Relaxed crystal structures

Rh3Sn2B (P6/mmm), relaxed in PBEsol:
{"group": "P6/mmm", "cell": {"a": 5.515, "c": 7.247}, "sites": [["Rh", "6i", 0.5, 0, 0.3056], ["Sn", "2c", "1/3", "2/3", 0], ["Sn", "2e", 0, 0, 0.2327], ["B", "2d", "1/3", "2/3", 0.5]]}

BaRh4Si3 (P4/mmm), relaxed in r2SCAN:
{"group": "P4/mmm", "cell": {"a": 4.059, "c": 8.802}, "sites": [["Ba", "1a", 0, 0, 0], ["Rh", "4i", 0, 0.5, 0.3417], ["Si", "2h", 0.5, 0.5, 0.2155], ["Si", "1b", 0, 0, 0.5]]}

NaRh4Si3 (P4/mmm), relaxed in r2SCAN:
{"group": "P4/mmm", "cell": {"a": 4.001, "c": 7.726}, "sites": [["Na", "1a", 0, 0, 0], ["Rh", "4i", 0, 0.5, 0.3171], ["Si", "2h", 0.5, 0.5, 0.1624], ["Si", "1b", 0, 0, 0.5]]}

LuRh2Pb (Fm-3m), relaxed in PBEsol:
{"group": "Fm-3m", "cell": {"a": 6.573}, "sites": [["Lu", "4a", 0, 0, 0], ["Pb", "4b", 0.5, 0.5, 0.5], ["Rh", "8c", 0.25, 0.25, 0.25]]}

Rh2GeSb (Pmc21), relaxed in r2SCAN:
{"group": "Pmc2_1", "cell": {"a": 3.71, "b": 6.453, "c": 5.698}, "sites": [["Rh", "2a", 0, 0.931, -0.0101], ["Rh", "2b", 0.5, 0.5372, 0], ["Ge", "2a", 0, 0.3474, 0.2061], ["Sb", "2b", 0.5, 0.1654, 0.8112]]}
